Relaxed structures from a DFT study of atomic O adsorbed on Ni/Si-terminated NiSi(010) (axes b < a < c)

They can include metastable forms and reference structures, such as a clean host or a free molecule. Learned potentials proposed many of the starting structures, and made any amorphous part.

A slab (Ni40OSi40), relaxed in rev-vdW-DF2 with the first 32 atoms held:
81
Lattice="11.2008 0 0 -5.6004 10.3126 0 0 0 20" pbc="T T F"
Ni 1.742 0.04 6
Ni 7.342 0.04 6
Si -0.473 0.931 6
Si 5.128 0.931 6
Ni 1.058 2.618 6
Ni 6.659 2.618 6
Si 3.273 3.509 6
Si 8.873 3.509 6
Ni 1.742 5.196 6
Ni 7.343 5.196 6
Si -0.473 6.087 6
Si 5.128 6.087 6
Ni 1.058 7.774 6
Ni 6.659 7.774 6
Si -2.328 8.666 6
Si 3.273 8.666 6
Si 2.328 1.647 7.682
Si 7.928 1.647 7.682
Ni -1.058 2.538 7.682
Ni 4.542 2.538 7.682
Si 0.473 4.225 7.682
Si 6.073 4.225 7.682
Ni -1.742 5.117 7.682
Ni 3.858 5.117 7.682
Si -3.273 6.803 7.682
Si 2.328 6.803 7.682
Ni -1.058 7.695 7.682
Ni 4.542 7.695 7.682
Si 0.473 9.382 7.682
Si 6.073 9.382 7.682
Ni -1.742 10.273 7.682
Ni 3.858 10.273 7.682
Ni 7.334 0.06 9.348
Si -0.453 0.959 9.327
Ni 6.641 2.628 9.349
Si -0.443 6.049 9.341
Ni 1.066 7.781 9.328
Si -2.369 8.71 9.304
Si 3.249 8.675 9.328
Ni 1.749 0.068 9.368
Si 5.103 0.934 9.395
Ni 1.071 2.629 9.365
Si 3.275 3.499 9.368
Si 8.877 3.534 9.368
Ni 1.749 5.194 9.387
Ni 7.34 5.199 9.368
Si 5.133 6.08 9.352
Ni 6.655 7.785 9.365
Ni -1.053 7.713 10.831
Ni 3.87 10.299 10.947
Si 7.942 1.664 11.011
Ni -1.075 2.539 11.029
Si 6.035 4.194 11.034
Ni 3.838 5.117 11.045
Si -3.238 6.799 11.011
Si 2.364 6.836 11.023
Ni 4.527 7.696 10.972
Si 0.49 9.368 11.028
Si 6.035 9.405 11.008
Si 2.321 1.601 11.098
Ni 4.489 2.53 11.095
Si 0.469 4.196 11.056
Ni -1.669 5.16 11.113
Ni -1.7 10.232 11.147
Ni 7.404 0.079 12.547
Ni 7.329 5.223 12.522
Ni 6.622 7.805 12.498
Ni 0.997 2.609 12.598
Ni 6.686 2.652 12.577
Si 8.795 3.503 12.647
Ni 1.618 5.334 12.587
Si 5.208 6.058 12.641
Ni 1.24 7.9 12.588
Ni -3.869 10.295 12.603
Si -0.427 0.813 12.704
Si 5.275 0.91 12.682
Si 3.066 3.556 12.664
Si -0.502 6.413 12.722
Si -2.391 8.496 12.712
Si 3.399 8.746 12.719
O -1.399 7.507 13.707

A slab (Ni40OSi40), relaxed in rev-vdW-DF2 with the first 32 atoms held:
81
Lattice="11.2008 0 0 -5.6004 10.3126 0 0 0 20" pbc="T T F"
Ni 1.742 0.04 6
Ni 7.342 0.04 6
Si -0.473 0.931 6
Si 5.128 0.931 6
Ni 1.058 2.618 6
Ni 6.659 2.618 6
Si 3.273 3.509 6
Si 8.873 3.509 6
Ni 1.742 5.196 6
Ni 7.343 5.196 6
Si -0.473 6.087 6
Si 5.128 6.087 6
Ni 1.058 7.774 6
Ni 6.659 7.774 6
Si -2.328 8.666 6
Si 3.273 8.666 6
Si 2.328 1.647 7.682
Si 7.928 1.647 7.682
Ni -1.058 2.538 7.682
Ni 4.542 2.538 7.682
Si 0.473 4.225 7.682
Si 6.073 4.225 7.682
Ni -1.742 5.117 7.682
Ni 3.858 5.117 7.682
Si -3.273 6.803 7.682
Si 2.328 6.803 7.682
Ni -1.058 7.695 7.682
Ni 4.542 7.695 7.682
Si 0.473 9.382 7.682
Si 6.073 9.382 7.682
Ni -1.742 10.273 7.682
Ni 3.858 10.273 7.682
Ni 1.744 0.045 9.345
Ni 7.368 0.053 9.326
Si -0.46 0.941 9.34
Si 5.156 0.967 9.325
Si 8.861 3.527 9.343
Si -0.45 6.092 9.339
Ni 1.069 7.782 9.348
Si -2.36 8.651 9.345
Ni 1.067 2.632 9.358
Ni 6.657 2.644 9.378
Si 3.284 3.516 9.386
Ni 1.758 5.207 9.364
Ni 7.329 5.207 9.366
Si 5.11 6.094 9.376
Ni 6.643 7.78 9.372
Si 3.279 8.657 9.361
Ni -1.729 10.276 10.91
Si 7.957 1.633 11.03
Ni -1.066 2.547 11.003
Si 0.463 4.224 11.028
Ni -1.725 5.131 11.008
Si -3.244 6.817 11.032
Ni -1.085 7.707 10.993
Si 0.5 9.392 10.969
Si 6.042 9.399 11.024
Ni 3.874 10.26 11.007
Si 2.297 1.602 11.056
Ni 4.501 2.521 11.097
Si 6.055 4.211 11.073
Ni 3.873 5.145 11.091
Si 2.278 6.814 11.092
Ni 4.523 7.702 11.085
Ni 1.672 0.03 12.62
Ni 7.355 0.066 12.551
Ni 6.666 2.607 12.573
Ni 1.03 2.651 12.579
Ni 1.7 5.231 12.599
Ni 7.382 5.229 12.565
Ni 0.874 7.863 12.648
Ni 6.74 7.857 12.597
Si 5.202 0.842 12.726
Si -0.435 0.926 12.664
Si 3.145 3.496 12.668
Si 8.796 3.459 12.656
Si -0.435 6.003 12.696
Si 5.281 6.125 12.674
Si 3.111 8.608 12.698
Si -1.497 8.98 12.899
O -3.027 8.848 13.546
